Relaxed surfaces of WZr15N16 (P-3m1)

Miller indices refer to the conventional cell with roughly a = 6.4 Å, c = 10.8 Å. A slab's termination, or an adsorbate's site, needn't be the most stable one. Unless it was free, the lattice is the bulk crystal's, which may come from another functional.

A (10-10) slab (32 N, 2 W and 30 Zr atoms, net moment 0.2 μB), relaxed in r2SCAN with the first 32 atoms held:
64
Lattice="6.4004 0 0 0 10.7772 0 0 0 27.0132" pbc="T T F"
N 0 1.268 11.195
N 3.2 1.264 11.168
N 0 4.102 11.195
N 3.2 4.1 11.201
Zr 0 8.084 11.195
Zr 3.2 8.098 11.185
Zr 1.6 0 12.119
Zr 4.8 0 12.119
Zr 1.6 5.388 12.119
Zr 4.8 5.388 12.119
Zr 3.2 2.692 13.043
N 0 6.676 13.037
N 3.2 6.674 13.042
N 3.2 9.509 13.042
Zr 0 2.679 13.052
N 0 9.512 13.069
N 1.576 1.264 13.98
N 4.825 1.264 13.98
N 1.605 4.1 13.963
N 4.795 4.1 13.963
Zr 1.592 8.098 13.97
Zr 4.808 8.098 13.97
W 0 0 14.89
Zr 3.2 0 14.89
Zr 0 5.388 14.89
Zr 3.2 5.388 14.89
Zr 1.592 2.679 15.809
Zr 4.808 2.679 15.809
N 1.605 6.677 15.816
N 4.795 6.677 15.816
N 1.576 9.512 15.8
N 4.825 9.512 15.8
Zr 3.2 2.58 7.737
Zr 0 2.622 7.758
N 1.629 1.203 8.433
N 4.771 1.203 8.433
N 1.598 4.082 8.407
N 4.802 4.082 8.407
Zr 0 0.013 9.418
Zr 0 5.313 9.416
Zr 3.2 5.302 9.41
W 3.2 0.159 9.489
Zr 1.603 2.669 10.308
Zr 4.798 2.669 10.308
N 1.597 6.635 10.258
N 4.804 6.635 10.258
N 1.64 9.562 10.261
N 4.76 9.562 10.261
N 3.2 1.242 16.707
N 0 1.275 16.704
N 0 4.16 16.738
N 3.2 4.15 16.744
Zr 0 8.102 16.687
Zr 3.2 8.097 16.697
Zr 1.6 5.477 17.597
Zr 4.801 5.477 17.597
Zr 1.585 10.72 17.56
Zr 4.815 10.72 17.56
N 0 6.675 18.6
N 3.2 6.675 18.594
N 0 9.53 18.573
N 3.2 9.541 18.581
Zr 1.6 8.113 19.302
Zr 4.8 8.113 19.302

A (10-11) slab (48 N, 3 W and 45 Zr atoms, net moment 0.9 μB), relaxed in r2SCAN with the first 40 atoms held:
96
Lattice="6.4004 0 0 3.2002 12.1191 0 0 0 30.145" pbc="T T F"
Zr 1.608 5.087 11.795
Zr 4.792 5.087 11.795
N 3.2 0.264 12.433
N 6.4 0.268 12.429
N 1.595 2.979 12.787
N 4.805 2.979 12.787
Zr 3.2 10.272 13.429
Zr 6.4 10.288 13.427
N 4.776 8.589 13.608
N 8.025 8.589 13.608
Zr 1.6 0.989 13.838
Zr 4.8 0.989 13.838
W 3.2 7.049 13.838
Zr 6.4 7.049 13.838
N 1.624 5.508 14.069
N 4.776 5.508 14.069
Zr 3.2 3.826 14.248
Zr 6.4 3.81 14.25
N 4.805 11.119 14.89
N 7.995 11.119 14.89
N 3.2 1.711 15.248
N 6.4 1.715 15.244
Zr 4.792 9.011 15.882
Zr 8.009 9.011 15.882
N 3.2 7.341 16.036
N 6.4 7.332 16.062
Zr 1.6 5.781 16.303
Zr 4.8 5.781 16.303
Zr 3.2 11.841 16.303
Zr 6.4 11.841 16.303
N 3.2 4.231 16.544
N 6.4 4.222 16.57
Zr 1.592 2.552 16.724
Zr 4.808 2.552 16.724
N 3.2 9.848 17.362
N 6.4 9.852 17.358
N 1.605 0.444 17.716
N 4.795 0.444 17.716
Zr 6.4 7.737 18.358
Zr 3.2 7.753 18.356
N 3.2 2.519 7.734
N 6.4 2.533 7.726
Zr 3.2 0.625 8.618
Zr 6.4 0.688 8.619
Zr 1.609 3.433 8.697
Zr 4.792 3.433 8.697
N 4.846 11.079 8.688
N 7.955 11.078 8.688
N 4.861 8.065 9.039
N 7.94 8.065 9.039
Zr 3.2 9.655 8.972
W 6.401 9.461 9.17
Zr 6.401 6.445 9.378
Zr 3.201 6.478 9.432
N 1.599 1.547 9.94
N 4.801 1.547 9.94
N 3.2 4.279 10.281
N 6.4 4.266 10.29
Zr 4.806 11.55 11.008
Zr 7.995 11.55 11.008
N 3.2 9.872 11.112
N 6.4 9.906 11.156
Zr 3.2 2.306 11.336
Zr 6.4 2.309 11.335
Zr 4.798 8.285 11.366
Zr 8.003 8.286 11.367
N 6.4 6.737 11.637
N 3.2 6.725 11.687
N 1.615 6.069 18.501
N 4.785 6.069 18.501
Zr 3.2 4.465 18.734
Zr 4.805 10.516 18.8
Zr 7.996 10.516 18.8
N 1.523 3.001 19.029
N 4.877 3.001 19.029
W 6.4 4.689 18.976
Zr 3.2 1.264 19.144
Zr 6.4 1.266 19.132
N 4.805 8.546 19.835
N 7.996 8.546 19.835
N 3.2 11.25 20.196
N 6.4 11.251 20.196
Zr 4.839 6.334 20.713
Zr 7.961 6.334 20.713
N 3.2 4.788 21.004
Zr 1.576 3.202 21.154
Zr 4.824 3.202 21.154
N 6.4 4.772 21.238
Zr 3.2 9.357 21.422
Zr 6.4 9.372 21.444
Zr 1.6 0.014 21.536
Zr 4.8 0.014 21.536
N 6.4 1.649 21.512
N 3.2 1.658 21.521
N 4.796 10.249 22.413
N 8.005 10.249 22.413

A (01-11) slab (48 N, 3 W and 45 Zr atoms, net moment 1.3 μB), relaxed in r2SCAN with the first 40 atoms held:
96
Lattice="6.4004 0 0 -3.2002 12.1188 0 0 0 30.1116" pbc="T T F"
Zr 3.2 0.993 11.747
Zr 0 0.985 11.762
N 1.576 5.778 12.429
N 4.825 5.778 12.429
N 0 3.112 12.776
N 3.2 3.097 12.753
Zr -1.592 7.873 13.409
Zr 1.592 7.873 13.409
N 0 9.564 13.589
N 3.2 9.563 13.583
W 0 5.07 13.816
Zr 3.2 5.07 13.816
Zr -1.6 11.129 13.816
Zr 1.6 11.129 13.816
N 0 0.576 14.044
N 3.2 0.576 14.05
Zr 1.592 2.266 14.224
Zr 4.808 2.266 14.224
N 0 7.027 14.857
N 3.2 7.043 14.879
N 1.576 4.361 15.204
N 4.825 4.361 15.204
Zr 3.2 9.146 15.886
Zr 0 9.154 15.871
N -1.595 10.827 16.046
N 1.595 10.827 16.046
Zr 0 0.278 16.281
Zr 3.2 0.278 16.281
Zr -1.6 6.337 16.281
Zr 1.6 6.337 16.281
N 1.605 1.847 16.516
N 4.795 1.847 16.516
Zr 0 3.528 16.676
Zr 3.2 3.52 16.691
N -1.624 8.313 17.358
N 1.624 8.313 17.358
N 0 5.632 17.682
N 3.2 5.647 17.705
Zr -1.608 10.408 18.338
Zr 1.608 10.408 18.338
N 1.732 3.352 7.802
N 4.668 3.352 7.801
N 3.2 0.701 8.084
W 3.201 2.441 8.64
Zr 1.619 5.366 8.61
Zr 4.781 5.366 8.61
N 0 6.986 8.61
N 3.2 6.994 8.588
Zr 0 2.585 8.746
Zr -1.597 8.53 8.965
Zr 1.597 8.53 8.966
N 0 10.065 9.081
N 3.2 10.144 9.066
Zr -1.574 11.809 9.303
Zr 1.574 11.808 9.303
N 0 4.478 9.937
N 3.2 4.537 9.986
N 1.65 1.822 10.241
N 4.751 1.822 10.241
Zr 0 6.594 10.983
Zr 3.2 6.627 10.992
N -1.603 8.304 11.088
N 1.603 8.304 11.088
Zr 1.601 3.777 11.337
Zr 4.799 3.777 11.337
Zr 0 9.902 11.344
Zr 3.2 9.907 11.346
N -1.605 11.441 11.574
N 1.606 11.441 11.574
N 0 12.088 18.513
N 3.2 12.072 18.508
Zr 1.594 1.518 18.743
Zr 4.806 1.518 18.743
Zr 0 7.686 18.745
W 3.199 7.539 18.906
N 0 3.107 18.995
N 3.2 3.111 19.017
Zr 1.597 4.8 19.106
Zr 4.803 4.8 19.106
N 3.2 9.497 19.804
N 0 9.616 19.802
N -1.579 6.918 20.149
N 1.578 6.918 20.149
Zr 0 11.75 20.745
Zr 3.2 11.792 20.711
N 1.603 1.268 21.058
N 4.797 1.268 21.058
Zr 0 2.82 21.121
Zr 3.2 2.856 21.148
Zr -1.652 8.88 21.289
Zr 1.652 8.88 21.289
Zr 0 5.932 21.372
N 1.605 4.394 21.488
N 4.795 4.394 21.488
Zr 3.2 6.126 21.488
N 3.2 8.012 22.374

A (20-21) slab (64 N, 4 W and 60 Zr atoms, net moment 2.4 μB), relaxed in r2SCAN with the first 52 atoms held:
128
Lattice="6.4004 0 0 3.2002 22.2558 0 0 0 27.9807" pbc="T T F"
N 1.624 7.606 11.869
N 4.776 7.606 11.869
N 3.2 18.723 11.908
N 6.4 18.727 11.881
Zr 3.2 6.005 12.415
Zr 6.4 5.989 12.421
Zr 4.792 17.129 12.429
Zr 8.009 17.129 12.429
Zr 1.6 3.148 12.644
Zr 4.8 3.148 12.644
Zr 3.2 14.276 12.644
Zr 6.4 14.276 12.644
Zr 3.2 0.307 12.868
Zr 6.4 0.291 12.874
Zr 4.792 11.423 12.86
Zr 8.009 11.423 12.86
N 3.2 9.828 13.381
N 6.4 9.825 13.408
N 4.776 20.946 13.42
N 8.025 20.946 13.42
N 3.2 4.163 13.859
N 6.4 4.167 13.854
N 4.805 15.293 13.863
N 7.995 15.293 13.863
Zr 1.6 8.367 13.986
Zr 4.8 8.367 13.986
W 3.2 19.495 13.986
Zr 6.4 19.495 13.986
N 1.605 1.441 14.11
N 4.795 1.441 14.11
N 3.2 12.567 14.119
N 6.4 12.57 14.114
N 3.2 6.908 14.565
N 6.4 6.905 14.592
N 4.776 18.044 14.553
N 8.025 18.044 14.553
Zr 1.592 5.311 15.113
Zr 4.808 5.311 15.113
Zr 3.2 16.443 15.099
Zr 6.4 16.427 15.105
Zr 3.2 2.458 15.328
Zr 6.4 2.458 15.328
Zr 4.8 13.586 15.328
Zr 8 13.586 15.328
Zr 4.792 21.861 15.544
Zr 8.009 21.861 15.544
Zr 3.2 10.744 15.552
Zr 6.4 10.729 15.558
N 1.576 9.128 16.104
N 4.825 9.128 16.104
N 3.2 20.266 16.065
N 6.4 20.263 16.092
Zr 3.2 1.494 7.727
Zr 6.401 1.578 7.722
N 4.837 22.222 8.116
N 7.964 22.22 8.116
N 1.601 2.791 8.701
N 4.8 2.79 8.702
Zr 3.201 20.891 8.677
W 6.406 20.716 8.928
N 3.2 13.738 9.03
N 6.4 13.734 9.057
N 4.856 19.336 9.088
N 7.95 19.333 9.085
Zr 4.799 14.819 9.807
Zr 8.001 14.818 9.808
Zr 3.2 17.929 9.806
Zr 6.4 17.863 9.776
Zr 3.2 3.721 9.975
Zr 6.4 3.718 9.977
Zr 1.605 0.971 10.228
Zr 4.795 0.97 10.228
Zr 3.2 12.079 10.258
Zr 6.4 12.072 10.299
N 1.639 10.462 10.675
N 4.762 10.463 10.675
N 3.201 21.623 10.705
N 6.398 21.7 10.761
N 1.6 4.796 11.161
N 4.8 4.796 11.161
N 3.2 15.99 11.17
N 6.4 15.973 11.17
Zr 4.813 20.14 11.28
Zr 7.987 20.14 11.277
N 3.2 2.162 11.424
N 6.4 2.154 11.413
Zr 6.4 9.062 11.376
N 4.79 13.24 11.425
N 8.011 13.24 11.425
W 3.2 9.226 11.457
N 1.605 3.469 16.564
N 4.795 3.469 16.564
Zr 3.2 7.673 16.645
N 3.2 14.601 16.556
N 6.4 14.602 16.553
Zr 4.79 18.753 16.57
Zr 8.01 18.752 16.571
N 3.2 0.812 16.813
N 6.4 0.809 16.812
N 4.801 11.869 16.787
N 8 11.869 16.787
W 6.4 7.883 16.887
N 1.535 6.283 17.249
N 4.865 6.283 17.249
N 3.2 17.357 17.305
N 6.401 17.36 17.309
Zr 4.798 15.742 17.691
Zr 8.004 15.741 17.69
Zr 3.2 4.638 17.774
Zr 6.4 4.638 17.754
Zr 1.6 1.878 17.985
Zr 4.801 1.878 17.985
Zr 1.562 9.932 18.176
Zr 4.838 9.932 18.176
Zr 3.2 13.005 18.157
Zr 6.401 13.032 18.175
N 3.2 8.502 18.785
N 4.796 14.09 18.939
N 8.004 14.089 18.939
N 6.4 8.571 19.052
N 3.2 2.778 19.255
N 6.4 2.782 19.254
Zr 1.568 7.005 19.276
Zr 4.833 7.006 19.276
N 3.2 5.567 19.927
N 6.4 5.555 19.932
Zr 1.602 4.007 20.282
Zr 4.798 4.007 20.282

A (10-10) slab with H added as an adsorbate (1 H, 32 N, 2 W and 30 Zr atoms, net moment 0.5 μB), relaxed in r2SCAN with the first 48 atoms held:
65
Lattice="6.4004 0 0 0 10.7772 0 0 0 27.0132" pbc="T T F"
Zr 1.6 8.113 6.461
Zr 4.8 8.113 6.461
N 0 6.675 7.163
N 3.2 6.675 7.17
N 0 9.53 7.191
N 3.2 9.541 7.182
Zr 1.6 5.477 8.166
Zr 4.801 5.477 8.166
Zr 1.585 10.72 8.203
Zr 4.815 10.72 8.203
N 0 4.16 9.025
N 3.2 4.15 9.02
N 3.2 1.242 9.057
N 0 1.274 9.06
Zr 0 8.102 9.076
Zr 3.2 8.097 9.067
N 1.605 6.677 9.947
N 4.795 6.677 9.947
Zr 1.592 2.679 9.954
Zr 4.808 2.679 9.954
N 1.576 9.512 9.963
N 4.825 9.512 9.963
W 0 0 10.873
Zr 3.2 0 10.873
Zr 0 5.388 10.873
Zr 3.2 5.388 10.873
N 1.576 1.264 11.783
N 4.825 1.264 11.783
N 1.605 4.1 11.8
N 4.795 4.1 11.8
Zr 1.592 8.098 11.793
Zr 4.808 8.098 11.793
Zr 0 2.679 12.711
Zr 3.2 2.692 12.72
N 0 6.676 12.727
N 3.2 6.674 12.721
N 0 9.512 12.694
N 3.2 9.509 12.721
Zr 1.6 0 13.645
Zr 4.8 0 13.645
Zr 1.6 5.388 13.645
Zr 4.8 5.388 13.645
N 0 1.268 14.568
N 3.2 1.264 14.595
N 0 4.102 14.568
N 3.2 4.1 14.563
Zr 0 8.084 14.569
Zr 3.2 8.098 14.578
Zr 1.602 2.666 15.442
Zr 4.802 2.675 15.465
N 1.596 6.633 15.511
N 4.802 6.634 15.516
N 1.64 9.579 15.535
N 4.772 9.581 15.454
W 3.037 0.234 16.33
Zr 3.195 5.298 16.346
Zr 6.394 5.309 16.343
Zr 6.381 0.027 16.353
N 4.71 1.207 17.243
N 1.588 4.065 17.345
N 4.795 4.094 17.297
N 1.563 1.205 17.437
Zr 3.22 2.576 18.112
Zr 6.375 2.616 18.087
H 4.793 2.589 19.484

A (10-10) slab with H added as an adsorbate (1 H, 32 N, 2 W and 30 Zr atoms, net moment 0.5 μB), relaxed in r2SCAN with the first 48 atoms held:
65
Lattice="6.4004 0 0 0 10.7772 0 0 0 27.0132" pbc="T T F"
Zr 1.6 8.113 6.461
Zr 4.8 8.113 6.461
N 0 6.675 7.163
N 3.2 6.675 7.17
N 0 9.53 7.191
N 3.2 9.541 7.182
Zr 1.6 5.477 8.166
Zr 4.801 5.477 8.166
Zr 1.585 10.72 8.203
Zr 4.815 10.72 8.203
N 0 4.16 9.025
N 3.2 4.15 9.02
N 3.2 1.242 9.057
N 0 1.274 9.06
Zr 0 8.102 9.076
Zr 3.2 8.097 9.067
N 1.605 6.677 9.947
N 4.795 6.677 9.947
Zr 1.592 2.679 9.954
Zr 4.808 2.679 9.954
N 1.576 9.512 9.963
N 4.825 9.512 9.963
W 0 0 10.873
Zr 3.2 0 10.873
Zr 0 5.388 10.873
Zr 3.2 5.388 10.873
N 1.576 1.264 11.783
N 4.825 1.264 11.783
N 1.605 4.1 11.8
N 4.795 4.1 11.8
Zr 1.592 8.098 11.793
Zr 4.808 8.098 11.793
Zr 0 2.679 12.711
Zr 3.2 2.692 12.72
N 0 6.676 12.727
N 3.2 6.674 12.721
N 0 9.512 12.694
N 3.2 9.509 12.721
Zr 1.6 0 13.645
Zr 4.8 0 13.645
Zr 1.6 5.388 13.645
Zr 4.8 5.388 13.645
N 0 1.268 14.568
N 3.2 1.264 14.595
N 0 4.102 14.568
N 3.2 4.1 14.563
Zr 0 8.084 14.569
Zr 3.2 8.098 14.578
Zr 1.611 2.657 15.458
Zr 4.789 2.658 15.458
N 1.596 6.629 15.509
N 4.805 6.628 15.509
N 1.631 9.569 15.479
N 4.769 9.569 15.479
Zr 0 -0.001 16.349
Zr 0 5.312 16.342
W 3.2 0.109 16.426
Zr 3.201 5.296 16.356
N 1.61 1.222 17.324
N 4.792 1.223 17.323
N 1.595 4.082 17.348
N 4.807 4.083 17.348
H 3.201 9.788 17.798
Zr 0 2.62 18.008
Zr 3.201 2.553 18.046

A (10-10) slab with N added as an adsorbate (33 N, 2 W and 30 Zr atoms, net moment 1.4 μB), relaxed in r2SCAN with the first 48 atoms held:
65
Lattice="6.4004 0 0 0 10.7772 0 0 0 27.0132" pbc="T T F"
Zr 1.6 8.113 6.461
Zr 4.8 8.113 6.461
N 0 6.675 7.163
N 3.2 6.675 7.17
N 0 9.53 7.191
N 3.2 9.541 7.182
Zr 1.6 5.477 8.166
Zr 4.801 5.477 8.166
Zr 1.585 10.72 8.203
Zr 4.815 10.72 8.203
N 0 4.16 9.025
N 3.2 4.15 9.02
N 3.2 1.242 9.057
N 0 1.274 9.06
Zr 0 8.102 9.076
Zr 3.2 8.097 9.067
N 1.605 6.677 9.947
N 4.795 6.677 9.947
Zr 1.592 2.679 9.954
Zr 4.808 2.679 9.954
N 1.576 9.512 9.963
N 4.825 9.512 9.963
W 0 0 10.873
Zr 3.2 0 10.873
Zr 0 5.388 10.873
Zr 3.2 5.388 10.873
N 1.576 1.264 11.783
N 4.825 1.264 11.783
N 1.605 4.1 11.8
N 4.795 4.1 11.8
Zr 1.592 8.098 11.793
Zr 4.808 8.098 11.793
Zr 0 2.679 12.711
Zr 3.2 2.692 12.72
N 0 6.676 12.727
N 3.2 6.674 12.721
N 0 9.512 12.694
N 3.2 9.509 12.721
Zr 1.6 0 13.645
Zr 4.8 0 13.645
Zr 1.6 5.388 13.645
Zr 4.8 5.388 13.645
N 0 1.268 14.568
N 3.2 1.264 14.595
N 0 4.102 14.568
N 3.2 4.1 14.563
Zr 0 8.084 14.569
Zr 3.2 8.098 14.578
Zr 1.62 2.653 15.449
Zr 4.781 2.653 15.448
N 1.587 6.614 15.495
N 4.814 6.614 15.495
N 1.626 9.551 15.453
N 4.775 9.551 15.453
Zr 0 5.29 16.348
Zr 0 0.01 16.362
Zr 3.2 5.269 16.366
W 3.2 10.501 16.756
N 1.627 1.209 17.306
N 4.773 1.209 17.306
N 1.585 4.062 17.36
N 4.816 4.062 17.359
Zr 3.201 2.527 18.024
Zr 0 2.628 18.005
N 3.2 9.458 18.077

A (10-10) slab (32 N, 2 W and 30 Zr atoms, net moment 0.7 μB), relaxed in r2SCAN with the first 48 atoms held:
64
Lattice="6.4004 0 0 0 10.7772 0 0 0 27.0132" pbc="T T F"
Zr 1.6 8.113 6.461
Zr 4.8 8.113 6.461
N 0 6.675 7.163
N 3.2 6.675 7.17
N 0 9.53 7.191
N 3.2 9.541 7.182
Zr 1.6 5.477 8.166
Zr 4.801 5.477 8.166
Zr 1.585 10.72 8.203
Zr 4.815 10.72 8.203
N 0 4.16 9.025
N 3.2 4.15 9.02
N 3.2 1.242 9.057
N 0 1.274 9.06
Zr 0 8.102 9.076
Zr 3.2 8.097 9.067
N 1.605 6.677 9.947
N 4.795 6.677 9.947
Zr 1.592 2.679 9.954
Zr 4.808 2.679 9.954
N 1.576 9.512 9.963
N 4.825 9.512 9.963
W 0 0 10.873
Zr 3.2 0 10.873
Zr 0 5.388 10.873
Zr 3.2 5.388 10.873
N 1.576 1.264 11.783
N 4.825 1.264 11.783
N 1.605 4.1 11.8
N 4.795 4.1 11.8
Zr 1.592 8.098 11.793
Zr 4.808 8.098 11.793
Zr 0 2.679 12.711
Zr 3.2 2.692 12.72
N 0 6.676 12.727
N 3.2 6.674 12.721
N 0 9.512 12.694
N 3.2 9.509 12.721
Zr 1.6 0 13.645
Zr 4.8 0 13.645
Zr 1.6 5.388 13.645
Zr 4.8 5.388 13.645
N 0 1.268 14.568
N 3.2 1.264 14.595
N 0 4.102 14.568
N 3.2 4.1 14.563
Zr 0 8.084 14.569
Zr 3.2 8.098 14.578
Zr 1.602 2.671 15.456
Zr 4.798 2.671 15.456
N 1.596 6.636 15.508
N 4.804 6.636 15.508
N 1.634 9.567 15.497
N 4.766 9.566 15.497
Zr 0 0.011 16.344
W 3.2 0.176 16.294
Zr 0 5.314 16.346
Zr 3.2 5.304 16.352
N 1.629 1.207 17.335
N 4.771 1.207 17.335
N 1.598 4.084 17.352
N 4.802 4.084 17.352
Zr 0 2.618 18.01
Zr 3.2 2.588 18.036
